Relaxed structures: Pnma PtGe(001) on C2/m Al2O3(100)

3 cells of PtGe(001) on 4 of Al2O3(100), with [100] along [010]; the film is strained by +0.9% and +0.7% in the plane and −0.8% along its normal. The learned potential PET-MAD placed the film on the substrate, for up to three pairs of terminations. DFT then relaxed up to 6 Å on each side of the interface, with the rest of the substrate held and the rest of the film rigid, and the same atoms of each slab alone.

The interface (64 Al, 24 Ge, 96 O and 24 Pt atoms), relaxed in r2SCAN+rVV10:
208
Lattice="5.8057 0 0 0 11.2194 0 0 0 48" pbc="T T F"
O 1.452 1.139 6.88
O 4.355 1.139 6.88
O 1.451 4.311 6.905
O 4.354 4.311 6.905
O 1.452 6.749 6.88
O 4.355 6.749 6.88
O 1.451 9.92 6.905
O 4.354 9.92 6.905
Al 0 5.534 7.138
Al 2.903 5.534 7.138
Al 0 11.144 7.138
Al 2.903 11.144 7.138
Al 1.452 2.719 7.718
Al 4.355 2.719 7.718
Al 1.452 8.329 7.718
Al 4.355 8.329 7.718
O 0.001 2.703 8.733
O 2.903 2.703 8.733
O 0.001 8.312 8.733
O 2.903 8.312 8.733
O 0.001 5.559 8.957
O 2.904 5.559 8.957
O 0.001 11.168 8.957
O 2.904 11.168 8.957
Al 1.452 5.522 9.924
Al 4.355 5.522 9.924
Al 1.452 11.132 9.924
Al 4.355 11.132 9.924
Al 0.001 2.798 10.615
Al 2.904 2.798 10.615
Al 0.001 8.408 10.615
Al 2.904 8.408 10.615
O 1.452 3.965 10.708
O 4.355 3.965 10.708
O 1.452 9.575 10.708
O 4.355 9.575 10.708
O 1.452 1.454 10.813
O 4.355 1.454 10.813
O 1.452 7.064 10.813
O 4.355 7.064 10.813
O 0 2.636 12.561
O 2.903 2.636 12.561
O 0 8.245 12.561
O 2.903 8.245 12.561
O 0 0.106 12.689
O 2.903 0.106 12.689
Al 1.451 1.284 12.731
Al 4.354 1.284 12.731
O 0 5.715 12.689
O 2.903 5.715 12.689
Al 1.451 6.894 12.731
Al 4.354 6.894 12.731
Al 0 4.162 13.499
Al 2.903 4.162 13.499
Al 0 9.772 13.499
Al 2.903 9.772 13.499
O 1.451 4.113 14.481
O 4.354 4.113 14.481
O 1.451 9.723 14.481
O 4.354 9.723 14.481
O 1.451 1.406 14.59
O 4.354 1.406 14.59
O 1.451 7.016 14.59
O 4.354 7.016 14.59
Al 0 1.357 15.571
Al 2.903 1.357 15.571
Al 0 6.966 15.571
Al 2.903 6.966 15.571
Al 1.451 4.235 16.339
Al 4.354 4.235 16.339
Al 1.451 9.845 16.339
Al 4.354 9.845 16.339
O 0 5.413 16.381
O 2.903 5.413 16.381
O 0 11.023 16.381
O 2.903 11.023 16.381
O 0 2.883 16.509
O 2.903 2.883 16.509
O 0 8.493 16.509
O 2.903 8.493 16.509
O 1.451 4.061 18.263
O 4.354 4.061 18.263
O 1.451 9.671 18.263
O 4.354 9.671 18.263
O 1.451 1.531 18.391
O 4.354 1.531 18.391
Al 0 2.709 18.433
Al 2.903 2.709 18.433
O 1.451 7.141 18.391
O 4.354 7.141 18.391
Al 0 8.319 18.433
Al 2.903 8.319 18.433
Al 1.451 5.587 19.201
Al 4.354 5.587 19.201
Al 1.451 11.197 19.201
Al 4.354 11.197 19.201
O 0 5.538 20.183
O 2.903 5.538 20.183
O 0 11.148 20.183
O 2.903 11.148 20.183
O 0 2.831 20.291
O 2.903 2.831 20.291
O 0 8.441 20.291
O 2.903 8.441 20.291
Al 1.451 2.782 21.273
Al 4.354 2.782 21.273
Al 1.451 8.392 21.273
Al 4.354 8.392 21.273
Al 0 0.05 22.041
Al 2.903 0.05 22.041
Al 0 5.66 22.041
Al 2.903 5.66 22.041
O 1.451 1.228 22.083
O 4.354 1.228 22.083
O 1.451 6.838 22.083
O 4.354 6.838 22.083
O 1.451 4.308 22.211
O 4.354 4.308 22.211
O 1.451 9.918 22.211
O 4.354 9.918 22.211
O 0.002 5.484 23.968
O 2.903 5.486 23.968
O 0.002 11.097 23.965
O 2.903 11.096 23.967
O 0.003 2.975 24.084
O 2.904 2.974 24.085
O 0.002 8.577 24.077
O 2.903 8.582 24.082
Al 4.358 9.749 24.148
Al 1.45 9.75 24.148
Al 1.454 4.143 24.155
Al 4.356 4.141 24.153
Al 0.005 1.417 24.864
Al 2.903 1.415 24.866
Al 0.002 7.023 24.866
Al 2.902 7.026 24.865
O 1.454 1.386 25.839
O 4.357 1.384 25.829
O 1.453 6.983 25.839
O 4.354 6.984 25.832
O 1.457 4.241 26.046
O 4.355 4.242 26.036
O 1.444 9.848 26.023
O 4.365 9.848 26.022
Al 2.91 4.22 27.038
Al 0.002 9.833 27.042
Al 2.905 9.83 27.008
Al 5.805 4.222 27.051
Al 1.436 1.394 27.67
Al 4.375 1.392 27.65
Al 1.43 7.032 27.666
Al 4.373 7.033 27.654
O 2.911 0.188 27.841
O 5.801 2.632 27.849
O 2.907 8.239 27.814
O 5.805 0.179 27.883
O 2.921 2.639 27.874
O 2.915 5.788 27.917
O 5.799 5.8 27.877
O 5.803 8.254 27.856
Ge 2.433 2.319 30.418
Ge 2.448 6.037 30.413
Ge 2.509 9.8 30.354
Pt 0.778 0.425 31.105
Pt 0.771 4.189 31.13
Pt 0.788 7.931 31.097
Pt 3.645 7.903 31.534
Pt 3.642 0.467 31.551
Pt 3.625 4.176 31.562
Ge 5.38 2.309 32.179
Ge 5.373 6.062 32.175
Ge 5.391 9.785 32.179
Ge 1.898 0.438 33.361
Ge 1.888 4.186 33.387
Ge 1.904 7.935 33.356
Pt 3.66 2.324 33.977
Pt 3.66 6.042 33.976
Pt 3.666 9.791 33.964
Pt 0.754 2.307 34.618
Pt 0.756 6.072 34.615
Pt 0.758 9.797 34.623
Ge 4.756 0.443 35.266
Ge 4.767 4.185 35.265
Ge 4.755 7.924 35.266
Ge 2.551 2.306 36.354
Ge 2.551 6.046 36.354
Ge 2.551 9.786 36.354
Pt 0.746 0.456 36.985
Pt 0.746 4.195 36.985
Pt 0.746 7.935 36.985
Pt 3.64 0.438 37.649
Pt 3.64 4.178 37.649
Pt 3.64 7.918 37.649
Ge 5.414 2.319 38.26
Ge 5.414 6.058 38.26
Ge 5.414 9.798 38.26
Ge 1.881 0.442 39.443
Ge 1.881 4.181 39.443
Ge 1.881 7.921 39.443
Pt 3.624 2.31 40.009
Pt 3.624 6.05 40.009
Pt 3.624 9.789 40.009
Pt 0.65 2.312 40.524
Pt 0.65 6.052 40.524
Pt 0.65 9.791 40.524
Ge 4.791 0.44 41.24
Ge 4.791 4.18 41.24
Ge 4.791 7.92 41.24

The strained slab of Pnma PtGe(001) alone (24 Ge and 24 Pt atoms), relaxed in r2SCAN+rVV10:
48
Lattice="5.8057 0 0 0 11.2194 0 0 0 24" pbc="T T F"
Ge 2.509 2.319 6.416
Ge 2.494 6.06 6.431
Ge 2.512 9.798 6.411
Pt 0.796 0.452 7.355
Pt 0.797 4.188 7.355
Pt 0.797 7.934 7.355
Pt 3.586 0.446 7.738
Pt 3.588 4.189 7.736
Pt 3.589 7.931 7.736
Ge 5.326 2.319 8.29
Ge 5.328 6.061 8.289
Ge 5.331 9.802 8.297
Ge 1.888 0.455 9.568
Ge 1.889 4.195 9.568
Ge 1.89 7.935 9.568
Pt 3.672 2.322 10.156
Pt 3.672 6.06 10.154
Pt 3.67 9.8 10.157
Pt 0.767 2.329 10.827
Pt 0.767 6.068 10.826
Pt 0.766 9.807 10.827
Ge 4.771 0.453 11.443
Ge 4.772 4.193 11.443
Ge 4.772 7.932 11.443
Ge 2.555 2.318 12.545
Ge 2.555 6.057 12.545
Ge 2.555 9.797 12.545
Pt 0.75 0.467 13.175
Pt 0.75 4.207 13.175
Pt 0.75 7.947 13.175
Pt 3.644 0.45 13.839
Pt 3.644 4.189 13.839
Pt 3.644 7.929 13.839
Ge 5.418 2.33 14.45
Ge 5.418 6.07 14.45
Ge 5.418 9.81 14.45
Ge 1.885 0.453 15.634
Ge 1.885 4.193 15.634
Ge 1.885 7.933 15.634
Pt 3.628 2.321 16.2
Pt 3.628 6.061 16.2
Pt 3.628 9.801 16.2
Pt 0.654 2.324 16.715
Pt 0.654 6.063 16.715
Pt 0.654 9.803 16.715
Ge 4.795 0.452 17.43
Ge 4.795 4.191 17.43
Ge 4.795 7.931 17.43
